Relaxed surfaces of Ba3Ga3TaSi2O14 (P321)

Miller indices refer to the conventional cell with roughly a = 8.5 Å, c = 5.2 Å. A slab's termination, or an adsorbate's site, needn't be the most stable one. Unless it was free, the lattice is the bulk crystal's, which may come from another functional.

A (10-10) slab (3 Ba, 3 Ga, 14 O, 2 Si and 1 Ta atoms), relaxed in r2SCAN with the first 9 atoms held:
23
Lattice="5.1954 0 0 0 8.5381 0 0 0 23.5685" pbc="T T F"
O 1.846 7.571 10.483
O 4.022 2.874 10.99
O 4.022 5.654 10.973
Ba 0 0.588 11.784
Ta 0 4.269 11.784
Ga 2.598 6.454 11.784
O 1.174 2.874 12.578
O 1.174 5.654 12.595
O 3.349 7.571 13.085
O 2.208 7.603 7.923
Ba 0.067 6.477 8.574
Si 2.605 8.403 9.247
O 1.91 1.382 9.406
O 4.177 8.475 9.528
Ga 2.399 2.88 10.188
O 1.186 4.203 10.162
Ga 2.797 2.88 13.381
O 4.009 4.203 13.407
O 1.019 8.475 14.041
O 3.286 1.382 14.163
Si 2.59 8.403 14.322
Ba 5.128 6.477 14.994
O 2.987 7.603 15.645

A (10-10) slab with OH added as an adsorbate (3 Ba, 3 Ga, 1 H, 15 O, 2 Si and 1 Ta atoms, net moment 1 μB), relaxed in r2SCAN with the first 13 atoms held:
25
Lattice="5.1954 0 0 0 8.5381 0 0 0 23.5685" pbc="T T F"
O 2.208 7.603 6.673
Ba 0.067 6.477 7.324
Si 2.605 8.403 7.997
O 1.91 1.382 8.156
O 4.177 8.475 8.278
Ga 2.399 2.88 8.938
O 1.186 4.203 8.912
O 1.846 7.571 9.233
O 4.022 2.874 9.74
O 4.022 5.654 9.723
Ba 0 0.588 10.534
Ta 0 4.269 10.534
Ga 2.598 6.454 10.534
O 1.386 2.83 11.073
O 1.187 5.618 11.366
O 3.438 7.494 11.837
O 4.12 4.149 12.161
Ga 2.625 3.077 12.428
O 3.29 1.389 12.75
O 1.123 8.286 12.974
Si 2.728 8.433 12.997
Ba 0.007 6.044 13.685
O 1.822 3.87 13.917
O 3.083 7.732 14.427
H 1.579 3.167 14.528

A (10-10) slab (3 Ba, 3 Ga, 14 O, 2 Si and 1 Ta atoms), relaxed in r2SCAN with the first 13 atoms held:
23
Lattice="5.1954 0 0 0 8.5381 0 0 0 23.5685" pbc="T T F"
O 2.208 7.603 6.673
Ba 0.067 6.477 7.324
Si 2.605 8.403 7.997
O 1.91 1.382 8.156
O 4.177 8.475 8.278
Ga 2.399 2.88 8.938
O 1.186 4.203 8.912
O 1.846 7.571 9.233
O 4.022 2.874 9.74
O 4.022 5.654 9.723
Ba 0 0.588 10.534
Ta 0 4.269 10.534
Ga 2.598 6.454 10.534
O 1.415 2.784 11.043
O 1.208 5.546 11.364
O 3.468 7.478 11.794
Ga 2.918 2.782 12.014
O 4.16 4.078 12.208
O 1.124 8.377 12.719
O 3.378 1.3 12.858
Si 2.692 8.323 13.021
Ba 0.04 6.414 13.749
O 3.073 7.533 14.356

A (10-10) slab (3 Ba, 3 Ga, 14 O, 2 Si and 1 Ta atoms), relaxed in HSE06+D4 with the first 13 atoms held:
23
Lattice="5.1954 0 0 0 8.5381 0 0 0 23.5685" pbc="T T F"
O 2.208 7.603 6.673
Ba 0.067 6.477 7.324
Si 2.605 8.403 7.997
O 1.91 1.382 8.156
O 4.177 8.475 8.278
Ga 2.399 2.88 8.938
O 1.186 4.203 8.912
O 1.846 7.571 9.233
O 4.022 2.874 9.74
O 4.022 5.654 9.723
Ba 0 0.588 10.534
Ta 0 4.269 10.534
Ga 2.598 6.454 10.534
O 1.405 2.786 11.039
O 1.209 5.539 11.357
O 3.474 7.486 11.778
Ga 2.915 2.786 11.995
O 4.153 4.082 12.192
O 1.13 8.377 12.692
O 3.376 1.305 12.834
Si 2.695 8.33 12.999
Ba 0.031 6.434 13.709
O 3.077 7.539 14.33

A (10-10) slab with OH added as an adsorbate (3 Ba, 3 Ga, 1 H, 15 O, 2 Si and 1 Ta atoms, net moment 1 μB), relaxed in HSE06+D4 with the first 13 atoms held:
25
Lattice="5.1954 0 0 0 8.5381 0 0 0 23.5685" pbc="T T F"
O 2.208 7.603 6.673
Ba 0.067 6.477 7.324
Si 2.605 8.403 7.997
O 1.91 1.382 8.156
O 4.177 8.475 8.278
Ga 2.399 2.88 8.938
O 1.186 4.203 8.912
O 1.846 7.571 9.233
O 4.022 2.874 9.74
O 4.022 5.654 9.723
Ba 0 0.588 10.534
Ta 0 4.269 10.534
Ga 2.598 6.454 10.534
O 1.361 2.836 11.09
O 1.19 5.611 11.368
O 3.441 7.488 11.852
O 4.113 4.163 12.156
Ga 2.622 3.091 12.412
O 3.282 1.399 12.718
O 1.149 8.247 13.05
Si 2.734 8.451 12.978
Ba 0.022 6.013 13.647
O 1.828 3.868 13.917
O 3.107 7.799 14.449
H 1.585 3.167 14.525
